Relaxed point defects in ThS8Sc8Ge2 (P2/m)

Each is one defect in a periodic cell, named by the atoms that it adds and removes. Nearby atoms may have rearranged, and its site needn't be the most stable one. Unless it was free, the lattice is the bulk crystal's, which may come from another functional.

One interstitial He atom (Ge8HeS32Sc32Th4), relaxed in r2SCAN with the lattice free:
77
Lattice="2.009 7.5147 -15.7718 8.5191 15.0295 -15.7707 -4.018 -30.0589 31.5436" pbc="T T T"
S 9.519 16.885 -23.656
S 8.422 15.006 -20.604
Sc 6.243 11.248 -19.029
S 7.353 9.367 -17.556
S 7.352 13.127 -17.558
Th 8.505 11.248 -15.769
Th 8.505 15.006 -15.769
S 6.44 11.248 -13.95
S 6.458 7.503 -13.941
Sc 7.481 5.612 -12.457
Sc 4.28 7.491 -12.515
Sc 7.483 9.374 -12.452
S 2.097 3.735 -10.937
Ge 5.334 5.612 -10.947
Ge 5.333 9.37 -10.946
Sc 3.202 1.856 -9.412
Sc 6.425 3.734 -9.44
Sc 3.201 5.612 -9.412
Sc 6.425 7.491 -9.44
S 7.51 1.855 -7.884
S 4.256 3.733 -7.885
S 7.51 5.612 -7.884
S 4.256 7.491 -7.885
Sc 5.309 1.855 -6.358
Sc 5.312 5.612 -6.361
Sc 2.086 -0.023 -6.33
Sc 2.087 3.734 -6.331
Ge 3.177 -1.902 -4.823
S 6.413 -0.025 -4.833
Ge 3.178 1.855 -4.824
S 6.413 3.734 -4.832
Sc 4.23 -3.781 -3.255
Sc 1.03 -1.902 -3.313
Sc 4.23 -0.024 -3.255
Sc 1.028 1.859 -3.318
S 5.344 -5.657 -1.784
S 2.053 -3.793 -1.829
S 5.377 -1.902 -1.806
S 2.053 -0.012 -1.829
He 3.251 -1.902 0.001
S 4.431 -7.537 1.822
S 1.158 -5.657 1.786
S 4.449 -3.793 1.831
S 1.125 -1.902 1.808
Sc 5.461 -9.417 3.321
Sc 2.268 -7.537 3.259
Sc 5.474 -5.664 3.32
Sc 2.271 -3.781 3.256
S 0.089 -11.296 4.834
Ge 3.319 -9.417 4.829
S 0.089 -7.538 4.834
Ge 3.324 -5.659 4.826
Sc 4.415 -11.295 6.333
Sc 4.415 -7.539 6.333
Sc 1.193 -13.175 6.36
Sc 1.19 -9.417 6.363
S 2.246 -11.296 7.887
S 5.502 -9.417 7.887
S 2.246 -7.538 7.887
Sc 0.078 -15.054 9.441
Sc 3.3 -13.174 9.413
Sc 0.077 -11.296 9.442
Sc 3.3 -9.417 9.413
Ge 1.174 -16.932 10.945
Ge 1.169 -13.174 10.948
S 4.405 -11.294 10.939
Sc -0.968 -16.932 12.453
Sc 2.225 -15.052 12.515
Sc -0.981 -13.178 12.454
S 0.061 -18.811 13.952
S 0.061 -15.052 13.952
Th -2.003 -18.811 15.771
Th -2.003 -15.052 15.771
S -0.851 -20.691 17.558
S -0.85 -16.932 17.56
Sc 0.259 -18.811 19.031
S -1.921 -22.569 20.606
